Relaxed structures: Im-3m W(100) on I23 Bi12GeO20(100)

10 cells of W(100) on 1 of Bi12GeO20(100), with [013] along [001]; the film is strained by +1.2% and +1.2% in the plane and −0.8% along its normal. The learned potential PET-MAD placed the film on the substrate, for up to three pairs of terminations. DFT then relaxed up to 6 Å on each side of the interface, with the rest of the substrate held and the rest of the film rigid, and the same atoms of each slab alone.

The interface (Bi48Ge4O80W80), relaxed in r2SCAN+rVV10:
212
Lattice="10.1127 0 0 0 10.1127 0 0 0 46.08" pbc="T T F"
O 8.972 1.001 6.712
O 1.145 9.11 6.715
Bi 8.149 2.859 7.548
Bi 1.971 7.251 7.543
Ge 0.001 0 7.551
O 6.221 2.245 7.607
O 3.896 7.87 7.613
Bi 1.538 3.21 7.931
Bi 8.581 6.895 7.93
O 3.36 2.311 8.116
O 6.755 7.786 8.115
O 0.919 1.095 8.622
O 9.195 9.016 8.62
O 7.653 5.002 8.778
O 2.462 5.104 8.777
Bi 6.803 0.087 9.241
Bi 4.951 3.212 9.191
Bi 5.166 6.891 9.195
Bi 3.314 10.018 9.243
O 8.195 2.045 9.526
O 1.918 8.063 9.523
O 0.509 3.506 9.864
O 9.601 6.607 9.865
O 5.13 1.319 10.111
O 4.985 8.787 10.112
Bi 9.955 1.7 10.792
O 3.253 3.267 10.816
Bi 2.003 4.959 10.837
Bi 8.112 5.151 10.839
O 6.859 6.84 10.818
Bi 0.159 8.413 10.791
O 2.491 0.169 11.193
O 7.625 9.943 11.192
O 6.146 4.064 11.602
O 3.967 6.046 11.599
Bi 3.286 1.825 12.441
Bi 6.827 8.288 12.441
O 8.764 2.557 12.471
O 1.349 7.556 12.471
Ge 5.056 5.056 12.593
Bi 6.827 1.825 12.745
O 1.349 2.557 12.716
O 8.764 7.556 12.716
Bi 3.286 8.288 12.745
O 4.033 4.033 13.616
O 6.079 6.079 13.616
O 7.613 0.123 13.942
O 2.5 9.99 13.942
Bi 0.152 1.771 14.418
Bi 8.288 4.904 14.364
Bi 1.825 5.208 14.364
Bi 9.961 8.342 14.418
O 7.036 3.077 14.573
O 3.077 7.036 14.573
O 4.934 1.349 15.093
O 9.99 3.708 15.15
O 0.123 6.405 15.15
O 5.179 8.764 15.093
O 1.98 1.98 15.67
O 8.133 8.133 15.67
Bi 5.208 3.286 15.825
Bi 4.904 6.827 15.825
Bi 3.231 0.152 15.879
Bi 6.881 9.961 15.879
O 2.557 4.934 16.301
O 7.556 5.179 16.301
O 9.09 1.023 16.627
O 1.023 9.09 16.627
O 6.405 2.5 17.527
Bi 1.771 3.231 17.497
Bi 8.342 6.881 17.498
O 3.708 7.613 17.527
Ge 0 0 17.65
O 3.708 2.5 17.772
Bi 8.342 3.231 17.802
Bi 1.771 6.881 17.802
O 6.405 7.613 17.772
O 1.023 1.023 18.673
O 9.09 9.09 18.673
O 7.556 4.934 18.998
O 2.557 5.179 18.998
Bi 6.881 0.152 19.42
Bi 3.231 9.961 19.42
Bi 4.904 3.286 19.475
Bi 5.208 6.827 19.475
O 8.133 1.98 19.629
O 1.98 8.133 19.629
O 0.123 3.708 20.149
O 9.99 6.405 20.149
O 5.179 1.349 20.206
O 4.934 8.764 20.206
O 3.077 3.077 20.726
O 7.036 7.036 20.726
Bi 9.961 1.771 20.881
Bi 1.825 4.904 20.936
Bi 8.288 5.208 20.936
Bi 0.152 8.342 20.881
O 7.638 9.878 21.318
O 2.595 0.171 21.385
O 4.25 5.967 21.657
O 5.834 3.649 22.007
O 8.706 2.709 22.318
Bi 6.983 8.167 22.543
Bi 3.317 1.838 22.595
O 1.365 7.835 22.633
Bi 3.45 8.278 22.554
O 8.88 7.407 22.684
Bi 6.912 1.86 22.828
Ge 5.097 5.022 22.887
O 1.294 2.251 22.995
O 6.449 5.877 23.612
O 4.061 10.009 23.798
O 9.018 10.001 23.91
O 3.825 4.406 23.969
O 3.245 7.348 24.54
Bi 0.003 8.288 24.479
Bi 0.071 1.593 24.71
O 7.496 2.66 24.664
Bi 2.184 5.53 24.918
O 1.39 9.969 24.898
Bi 8.236 4.688 25.022
Bi 3.342 9.491 25.798
Bi 5.791 3.767 26.627
Bi 7.064 0.667 26.668
O 9.278 3.528 26.746
Bi 5.055 6.864 26.692
O 3.601 1.345 26.841
O 2.412 4.421 26.763
O 8.554 6.206 26.79
O 1.511 7.071 26.784
O 1.196 2.05 26.913
O 9.506 8.606 26.854
W 0.823 3.757 28.118
W 10.035 6.811 28.15
W 1.897 0.929 28.27
W 4.785 1.619 28.31
W 8.204 2.896 28.305
W 3.607 4.746 28.311
W 7.332 5.926 28.278
W 2.644 7.703 28.269
W 9.138 9.665 28.291
W 5.935 8.846 28.464
W 6.995 0.751 29.843
W 5.964 3.788 29.775
W 4.915 6.786 29.821
W 9.996 1.776 29.879
W 2.893 2.759 29.881
W 9.04 4.822 29.866
W 1.86 5.788 29.861
W 8 7.85 29.864
W 0.931 8.862 29.87
W 3.93 9.807 29.852
W 1.92 0.741 31.448
W 4.962 1.761 31.402
W 7.964 2.779 31.409
W 0.891 3.775 31.428
W 3.947 4.786 31.416
W 6.953 5.796 31.404
W 10.003 6.837 31.43
W 2.934 7.803 31.427
W 5.957 8.839 31.447
W 8.991 9.871 31.444
W 6.966 0.753 32.967
W 9.997 1.763 32.983
W 2.931 2.773 32.972
W 5.956 3.783 32.955
W 8.982 4.789 32.973
W 1.917 5.804 32.975
W 4.947 6.809 32.961
W 7.975 7.828 32.966
W 0.905 8.839 32.981
W 3.941 9.851 32.966
W 1.913 0.749 34.551
W 4.947 1.76 34.551
W 7.98 2.772 34.551
W 0.901 3.783 34.551
W 3.935 4.794 34.551
W 6.969 5.805 34.551
W 10.003 6.816 34.551
W 2.924 7.828 34.551
W 5.958 8.839 34.551
W 8.992 9.85 34.551
W 6.97 0.75 36.076
W 10.003 1.761 36.076
W 2.925 2.772 36.076
W 5.958 3.783 36.076
W 8.992 4.795 36.076
W 1.913 5.806 36.076
W 4.947 6.817 36.076
W 7.981 7.828 36.076
W 0.902 8.84 36.076
W 3.936 9.851 36.076
W 1.916 0.751 37.722
W 4.95 1.762 37.722
W 7.984 2.773 37.722
W 0.905 3.784 37.722
W 3.938 4.796 37.722
W 6.972 5.807 37.722
W 10.006 6.818 37.722
W 2.927 7.83 37.722
W 5.961 8.841 37.722
W 8.995 9.852 37.722
W 6.975 0.748 39.084
W 10.009 1.759 39.084
W 2.93 2.771 39.084
W 5.964 3.782 39.084
W 8.998 4.793 39.084
W 1.919 5.804 39.084
W 4.953 6.816 39.084
W 7.987 7.827 39.084
W 0.908 8.838 39.084
W 3.941 9.849 39.084

The strained slab of Im-3m W(100) alone (W80), relaxed in r2SCAN+rVV10:
80
Lattice="10.1127 0 0 0 10.1127 0 0 0 24" pbc="T T F"
W 2.278 0.48 6.662
W 4.801 1.733 6.662
W 8.345 2.503 6.662
W 0.755 3.755 6.662
W 4.301 4.525 6.662
W 6.823 5.78 6.662
W 0.255 6.546 6.662
W 2.777 7.801 6.662
W 6.324 8.57 6.662
W 8.845 9.823 6.662
W 7.037 0.625 8.112
W 0.041 1.589 8.112
W 2.993 2.647 8.113
W 6.109 3.611 8.112
W 9.06 4.669 8.112
W 2.064 5.633 8.112
W 5.014 6.693 8.112
W 8.131 7.656 8.112
W 0.97 8.715 8.112
W 4.086 9.679 8.112
W 2.039 0.594 9.695
W 5.039 1.619 9.695
W 8.106 2.616 9.695
W 0.995 3.642 9.694
W 4.061 4.639 9.694
W 7.062 5.664 9.695
W 0.016 6.662 9.695
W 3.017 7.686 9.694
W 6.083 8.684 9.694
W 9.085 9.709 9.695
W 7.08 0.601 11.244
W 10.111 1.613 11.244
W 3.034 2.624 11.244
W 6.067 3.635 11.244
W 9.102 4.646 11.244
W 2.022 5.658 11.244
W 5.057 6.669 11.244
W 8.089 7.68 11.244
W 1.012 8.691 11.244
W 4.044 9.703 11.244
W 2.022 0.601 12.825
W 5.056 1.612 12.825
W 8.09 2.624 12.825
W 1.011 3.635 12.825
W 4.045 4.646 12.825
W 7.079 5.658 12.825
W 0 6.669 12.825
W 3.034 7.68 12.825
W 6.067 8.691 12.825
W 9.101 9.703 12.825
W 7.079 0.602 14.35
W 0 1.613 14.35
W 3.034 2.624 14.35
W 6.068 3.635 14.35
W 9.102 4.647 14.35
W 2.023 5.658 14.35
W 5.057 6.669 14.35
W 8.091 7.681 14.35
W 1.012 8.692 14.35
W 4.045 9.703 14.35
W 2.025 0.603 15.996
W 5.059 1.614 15.996
W 8.093 2.625 15.996
W 1.014 3.637 15.996
W 4.048 4.648 15.996
W 7.082 5.659 15.996
W 0.003 6.67 15.996
W 3.037 7.682 15.996
W 6.071 8.693 15.996
W 9.104 9.704 15.996
W 7.085 0.6 17.358
W 0.006 1.612 17.358
W 3.04 2.623 17.358
W 6.074 3.634 17.358
W 9.107 4.645 17.358
W 2.028 5.657 17.358
W 5.062 6.668 17.358
W 8.096 7.679 17.358
W 1.017 8.69 17.358
W 4.051 9.702 17.358

The interface (Bi48Ge4O80W80), relaxed in r2SCAN+rVV10:
212
Lattice="10.1127 0 0 0 10.1127 0 0 0 46.08" pbc="T T F"
O 3.459 5.045 7.019
O 6.66 5.066 7.021
Bi 6.849 0.262 7.52
Bi 5 3.392 7.475
Bi 5.116 6.715 7.475
Bi 3.261 9.844 7.523
O 7.903 2.098 7.844
O 2.202 8.006 7.839
O 0.222 3.726 7.975
O 9.889 6.387 7.975
O 5.136 1.267 8.166
O 4.972 8.838 8.172
Bi 1.959 4.95 8.521
Bi 8.158 5.164 8.527
O 3.146 3.088 8.723
O 6.968 7.024 8.727
Bi 9.818 1.906 8.787
Bi 0.289 8.207 8.788
O 2.481 0.173 9.389
O 7.629 9.938 9.388
O 5.867 3.922 9.487
O 4.243 6.187 9.485
Bi 3.268 1.909 10.521
Bi 6.843 8.205 10.521
O 8.792 2.553 10.562
Ge 5.055 5.056 10.584
O 1.318 7.559 10.559
Bi 6.854 1.759 10.825
O 1.328 2.568 10.807
O 8.782 7.541 10.811
Bi 3.256 8.353 10.824
O 3.977 4.139 11.614
O 6.13 5.974 11.617
O 7.649 0.158 12.048
O 2.467 9.956 12.046
Bi 8.288 4.904 12.431
Bi 1.825 5.208 12.431
Bi 0.152 1.771 12.485
Bi 9.961 8.342 12.485
O 7.036 3.077 12.64
O 3.077 7.036 12.64
O 4.934 1.349 13.16
O 9.99 3.708 13.217
O 0.123 6.405 13.217
O 5.179 8.764 13.16
O 1.98 1.98 13.737
O 8.133 8.133 13.737
Bi 3.231 0.152 13.946
Bi 5.208 3.286 13.892
Bi 4.904 6.827 13.892
Bi 6.881 9.961 13.946
O 2.557 4.934 14.368
O 7.556 5.179 14.368
O 9.09 1.023 14.694
O 1.023 9.09 14.694
O 6.405 2.5 15.594
Bi 1.771 3.231 15.565
Bi 8.342 6.881 15.565
O 3.708 7.613 15.594
Ge 0 0 15.717
O 3.708 2.5 15.839
O 6.405 7.613 15.839
Bi 8.342 3.231 15.869
Bi 1.771 6.881 15.869
O 1.023 1.023 16.74
O 9.09 9.09 16.74
O 7.556 4.934 17.065
O 2.557 5.179 17.065
Bi 6.881 0.152 17.487
Bi 4.904 3.286 17.542
Bi 5.208 6.827 17.542
Bi 3.231 9.961 17.487
O 8.133 1.98 17.696
O 1.98 8.133 17.696
O 0.123 3.708 18.217
O 9.99 6.405 18.217
O 5.179 1.349 18.273
O 4.934 8.764 18.273
O 3.077 3.077 18.794
O 7.036 7.036 18.794
Bi 9.961 1.771 18.948
Bi 0.152 8.342 18.948
Bi 1.825 4.904 19.003
Bi 8.288 5.208 19.003
O 2.5 0.123 19.424
O 7.613 9.99 19.424
O 6.079 4.033 19.75
O 4.033 6.079 19.75
Bi 3.286 1.825 20.621
Bi 6.827 8.288 20.621
O 8.764 2.557 20.65
O 1.349 7.556 20.65
Ge 5.056 5.056 20.773
Bi 6.827 1.825 20.925
O 1.349 2.557 20.896
O 8.764 7.556 20.896
Bi 3.286 8.288 20.925
O 4.115 4.018 21.867
O 5.98 6.118 21.864
O 2.641 9.957 22.116
O 7.612 0.235 22.192
Bi 8.255 4.931 22.512
Bi 1.808 5.292 22.515
Bi 10.013 8.467 22.547
Bi 0.164 1.806 22.617
O 6.885 3.222 22.721
O 3.243 6.993 22.73
O 4.885 1.411 23.334
O 9.978 3.772 23.314
O 0.134 6.493 23.259
O 5.457 8.723 23.423
O 2.031 1.882 23.781
Bi 4.984 3.376 23.877
Bi 5.12 6.772 23.913
O 8.375 8.428 24.021
Bi 3.219 0.107 24.136
O 7.38 5.737 24.233
Bi 7.041 10.102 24.21
O 2.633 4.617 24.269
O 1.146 9.081 24.439
O 9.259 1.044 24.863
Bi 8.93 6.779 25.505
Bi 1.381 3.296 25.558
Ge 0.251 10.04 25.592
O 1.554 0.836 26.409
O 3.337 3.197 26.502
Bi 7.917 3.866 26.602
Bi 2.049 6.309 26.629
O 9.666 8.853 26.71
O 5.436 1.269 26.824
O 7.368 7.596 26.826
O 4.601 8.596 26.816
W 5.826 2.609 28.12
W 4.215 7.3 28.134
W 3.05 3.967 28.231
W 8.098 8.914 28.238
W 4.98 10.025 28.211
W 10.106 4.936 28.274
W 6.896 6.136 28.256
W 1.867 0.835 28.359
W 8.939 1.876 28.389
W 0.742 8.129 28.367
W 0.954 2.935 29.725
W 8.006 3.949 29.714
W 1.952 6.01 29.74
W 7.009 0.879 29.763
W 3.922 1.91 29.812
W 4.976 4.956 29.753
W 9.007 6.971 29.774
W 5.992 8.02 29.849
W 2.924 9.016 29.787
W 10.04 10.077 29.856
W 5.975 2.947 31.32
W 2.946 3.975 31.348
W 10.036 4.956 31.339
W 3.964 6.982 31.341
W 1.932 0.931 31.419
W 9.007 1.953 31.398
W 6.992 5.947 31.358
W 0.932 7.991 31.381
W 8.013 9.005 31.396
W 4.967 10.021 31.367
W 6.993 0.923 32.901
W 3.964 1.947 32.902
W 0.926 2.96 32.894
W 7.996 3.95 32.883
W 4.971 4.967 32.896
W 1.943 5.978 32.896
W 9.017 6.973 32.896
W 5.981 7.988 32.914
W 2.951 9.008 32.912
W 10.025 10.024 32.925
W 1.937 0.92 34.489
W 9.015 1.932 34.489
W 5.982 2.943 34.489
W 2.948 3.954 34.489
W 10.027 4.965 34.489
W 6.993 5.977 34.489
W 3.959 6.988 34.489
W 0.925 7.999 34.489
W 8.004 9.011 34.489
W 4.971 10.022 34.489
W 6.994 0.92 36.013
W 3.96 1.931 36.013
W 0.926 2.942 36.013
W 8.005 3.954 36.013
W 4.971 4.965 36.013
W 1.937 5.976 36.013
W 9.016 6.987 36.013
W 5.982 7.999 36.013
W 2.949 9.01 36.013
W 10.027 10.021 36.013
W 1.94 0.919 37.659
W 9.019 1.93 37.659
W 5.985 2.941 37.659
W 2.951 3.953 37.659
W 10.03 4.964 37.659
W 6.996 5.975 37.659
W 3.962 6.986 37.659
W 0.928 7.998 37.659
W 8.007 9.009 37.659
W 4.974 10.02 37.659
W 6.999 0.921 39.021
W 3.965 1.933 39.021
W 0.931 2.944 39.021
W 8.01 3.955 39.021
W 4.977 4.966 39.021
W 1.943 5.978 39.021
W 9.022 6.989 39.021
W 5.988 8 39.021
W 2.954 9.011 39.021
W 10.033 10.023 39.021
